Relaxed point defects in Hf3Ti3N3C2 (Cm)

Each is one defect in a periodic cell, named by the atoms that it adds and removes. Nearby atoms may have rearranged, and its site needn't be the most stable one. Unless it was free, the lattice is the bulk crystal's, which may come from another functional.

Cu in place of one Hf atom (C12CuHf17N18Ti18), relaxed in r2SCAN:
66
Lattice="0 9.4067 0 -8.1952 -4.7033 -0.0199 -3.6559 0 10.1591" pbc="T T T"
Hf -4.551 -1.645 1.214
Hf -4.499 1.616 1.239
Hf -7.233 3.112 1.248
Hf -1.769 6.33 1.241
Hf -7.326 -0.049 1.304
Hf -1.846 0.008 1.337
Hf -1.749 3.077 1.251
Hf -4.639 4.721 1.33
Cu -7.412 -3.043 1.463
N -9.069 -0.012 2.549
C -9.117 -3.149 2.602
C -6.355 -1.557 2.612
N -3.608 -0.008 2.566
C -6.364 1.557 2.569
C -9.082 3.142 2.568
C -3.627 3.14 2.577
N -6.31 4.635 2.631
C -3.641 6.272 2.571
Ti -8.232 -1.705 3.736
Ti -5.295 0.003 3.7
Ti -8.238 1.673 3.742
Ti -8.019 4.698 3.693
Ti -2.575 4.701 3.701
Ti -5.53 6.382 3.725
Ti -2.791 7.726 3.748
Ti -2.787 1.69 3.775
Ti -5.5 2.99 3.767
N -9.994 -1.564 4.989
N -4.535 -1.563 4.995
N -9.992 1.573 4.984
N -4.522 1.56 5.009
N -7.262 3.13 4.998
N -7.263 6.265 4.984
Hf -9.058 -3.081 6.316
Hf -6.326 -1.616 6.307
Hf -6.325 1.613 6.328
Hf -9.061 3.093 6.313
Hf -3.595 3.1 6.329
Hf -3.599 6.327 6.309
Hf -9.152 0.003 6.395
Hf -3.683 0.006 6.418
Hf -6.422 4.701 6.391
N -10.9 0.012 7.642
C -10.915 3.137 7.648
N -8.166 4.703 7.645
C -5.45 6.282 7.646
C -10.915 -3.132 7.677
C -8.182 -1.564 7.656
N -5.435 -0.001 7.65
C -8.186 1.574 7.665
C -5.452 3.139 7.669
Ti -7.128 -0.002 8.783
Ti -10.071 1.697 8.83
Ti -7.336 3.025 8.832
Ti -9.847 4.744 8.801
Ti -4.415 4.736 8.761
Ti -7.302 6.388 8.808
Ti -4.595 7.748 8.843
Ti -10.069 -1.709 8.862
Ti -4.572 1.727 8.869
N -3.658 3.188 10.041
N -9.051 6.26 10.032
N -6.371 -1.566 10.081
N -11.818 1.567 10.071
N -6.33 1.568 10.091
N -9.104 3.159 10.083

Cu in place of one Ti atom (C12CuHf18N18Ti17), relaxed in r2SCAN:
66
Lattice="0 9.4067 0 -8.1952 -4.7033 -0.0199 -3.6559 0 10.1591" pbc="T T T"
Hf -4.509 -1.626 1.239
Hf -4.509 1.626 1.239
Hf -1.775 3.098 1.23
Hf -1.775 6.309 1.23
Hf -7.231 -3.129 1.273
Hf -7.327 0 1.32
Hf -1.885 0 1.323
Hf -7.231 3.129 1.273
Hf -4.552 4.703 1.277
N -6.258 4.703 2.512
C -6.363 -1.582 2.587
N -9.064 0 2.564
N -3.626 0 2.574
C -6.363 1.582 2.587
C -0.932 1.61 2.564
C -3.631 3.142 2.575
C -3.631 6.265 2.575
C -0.932 7.796 2.564
Ti -8.233 -1.717 3.746
Ti -5.306 0 3.708
Ti -8.233 1.717 3.746
Ti -5.538 3.061 3.748
Ti -2.57 4.703 3.696
Ti -5.538 6.346 3.748
Ti -2.789 1.704 3.754
Ti -2.789 7.703 3.754
Cu -8.918 4.703 3.859
N -7.205 -3.059 5.042
N -9.987 -1.564 4.986
N -9.987 1.564 4.986
N -4.526 1.572 5.004
N -7.205 3.059 5.042
N -4.526 7.834 5.004
Hf -9.027 -3.085 6.289
Hf -6.301 -1.594 6.344
Hf -6.301 1.594 6.344
Hf -9.027 3.085 6.289
Hf -3.586 3.088 6.326
Hf -3.586 6.319 6.326
Hf -9.146 0 6.402
Hf -3.661 0 6.417
Hf -6.414 4.703 6.365
C -10.894 -3.132 7.644
N -10.89 0 7.645
C -10.894 3.132 7.644
N -8.155 4.703 7.618
C -8.172 -1.567 7.66
N -5.402 0 7.682
C -8.172 1.567 7.66
C -5.444 3.138 7.662
C -5.444 6.268 7.662
Ti -10.059 -1.69 8.827
Ti -7.123 0 8.797
Ti -10.059 1.69 8.827
Ti -4.588 1.683 8.845
Ti -7.322 3.022 8.826
Ti -9.847 4.703 8.77
Ti -4.392 4.703 8.788
Ti -7.322 6.385 8.826
Ti -4.588 7.724 8.845
N -11.816 -1.581 10.081
N -11.816 1.581 10.081
N -6.344 1.568 10.084
N -9.097 3.138 10.076
N -9.097 6.268 10.076
N -6.344 7.838 10.084

Cu in place of one C atom (C11CuHf18N18Ti18), relaxed in r2SCAN:
66
Lattice="0 9.4067 0 -8.1952 -4.7033 -0.0199 -3.6559 0 10.1591" pbc="T T T"
Hf -7.277 -3.168 1.151
Hf -4.435 -1.626 1.169
Hf -7.393 0.07 1.202
Hf -4.508 1.598 1.238
Hf -7.225 3.098 1.239
Hf -1.773 3.089 1.246
Hf -1.852 0.003 1.317
Hf -4.594 4.705 1.314
Hf -1.779 6.315 1.251
C -9.106 -3.147 2.574
N -9.093 0.004 2.559
N -3.58 0.01 2.578
C -6.355 1.562 2.577
C -9.091 3.128 2.577
C -3.629 3.128 2.57
N -6.337 4.691 2.572
C -3.617 6.263 2.581
Cu -6.368 -1.478 2.756
Ti -8.231 1.656 3.742
Ti -5.522 3.034 3.748
Ti -8.039 4.711 3.694
Ti -2.588 4.716 3.71
Ti -8.411 -1.697 3.818
Ti -5.166 0.145 3.81
Ti -2.77 1.684 3.752
Ti -2.774 7.724 3.757
Ti -5.411 6.177 3.855
N -9.987 1.573 4.993
N -4.506 1.611 5.034
N -7.27 3.126 4.998
N -1.841 3.134 5.032
N -7.281 6.242 5.004
N -4.482 7.849 5.027
Hf -6.334 -1.607 6.246
Hf -9.071 -3.094 6.338
Hf -6.335 1.62 6.33
Hf -9.058 3.091 6.307
Hf -3.606 3.108 6.34
Hf -3.593 6.326 6.332
Hf -9.159 0.006 6.407
Hf -3.682 0.006 6.438
Hf -6.425 4.704 6.412
C -8.181 -1.565 7.649
N -10.904 0.01 7.649
C -10.921 -3.123 7.661
N -5.44 0.001 7.654
C -8.189 1.572 7.658
C -10.914 3.141 7.656
C -5.463 3.142 7.67
N -8.171 4.704 7.652
C -5.46 6.286 7.654
Ti -10.066 -1.669 8.846
Ti -7.14 0.005 8.772
Ti -10.055 1.691 8.823
Ti -4.611 1.69 8.844
Ti -7.341 3.02 8.839
Ti -9.869 4.706 8.781
Ti -4.422 4.702 8.779
Ti -7.331 6.387 8.811
Ti -4.614 7.727 8.828
N -6.369 1.571 10.078
N -9.089 3.132 10.072
N -3.648 3.138 10.07
N -9.087 6.268 10.07
N -3.651 6.296 10.069
N -6.34 7.836 10.069

Cu in place of one N atom (C12CuHf18N17Ti18), relaxed in r2SCAN:
66
Lattice="0 9.4067 0 -8.1952 -4.7033 -0.0199 -3.6559 0 10.1591" pbc="T T T"
Hf -7.238 -3.103 1.21
Hf -4.51 -1.597 1.216
Hf -4.515 1.623 1.232
Hf -7.237 3.092 1.246
Hf -1.762 6.342 1.222
Hf -7.327 0.008 1.29
Hf -1.854 0.006 1.311
Hf -1.774 3.092 1.307
Hf -4.597 4.701 1.31
C -6.332 -1.583 2.532
N -9.071 0.033 2.535
N -3.64 -0.021 2.532
C -3.635 6.313 2.534
C -9.074 -3.147 2.579
C -6.372 1.571 2.577
C -9.086 3.143 2.566
C -3.649 3.13 2.59
N -6.339 4.695 2.563
Ti -2.651 4.882 3.618
Ti -8.035 -1.684 3.678
Ti -5.351 -0.013 3.707
Ti -2.902 1.484 3.699
Ti -8.252 1.668 3.75
Ti -8.049 4.71 3.698
Ti -5.483 6.367 3.748
Ti -5.501 3.017 3.762
Ti -2.782 7.764 3.761
Cu -1.814 3.145 4.851
N -4.566 1.544 5.011
N -7.27 3.13 5.005
N -7.236 6.258 4.993
N -1.809 6.31 5.005
N -4.534 7.832 5.008
Hf -6.348 -1.615 6.312
Hf -6.351 1.6 6.324
Hf -9.068 3.103 6.313
Hf -3.601 6.3 6.319
Hf -9.018 -3.18 6.398
Hf -3.686 0.003 6.414
Hf -3.695 3.081 6.424
Hf -6.408 4.694 6.4
Hf -9.134 0.063 6.495
C -10.933 -3.15 7.686
C -8.18 -1.565 7.687
N -10.914 0.006 7.682
N -5.441 -0.009 7.665
C -8.191 1.588 7.698
C -10.93 3.13 7.658
C -5.48 3.121 7.701
N -8.153 4.69 7.687
C -5.452 6.276 7.667
Ti -10.072 -1.684 8.827
Ti -7.129 -0.006 8.799
Ti -10.087 1.695 8.847
Ti -7.334 3.034 8.849
Ti -9.88 4.697 8.802
Ti -4.419 4.708 8.818
Ti -7.328 6.391 8.838
Ti -4.603 7.727 8.832
Ti -4.611 1.673 8.873
N -6.351 -1.558 10.074
N -6.366 1.574 10.101
N -9.105 3.14 10.083
N -3.645 3.132 10.103
N -9.09 6.261 10.073
N -3.631 6.284 10.09
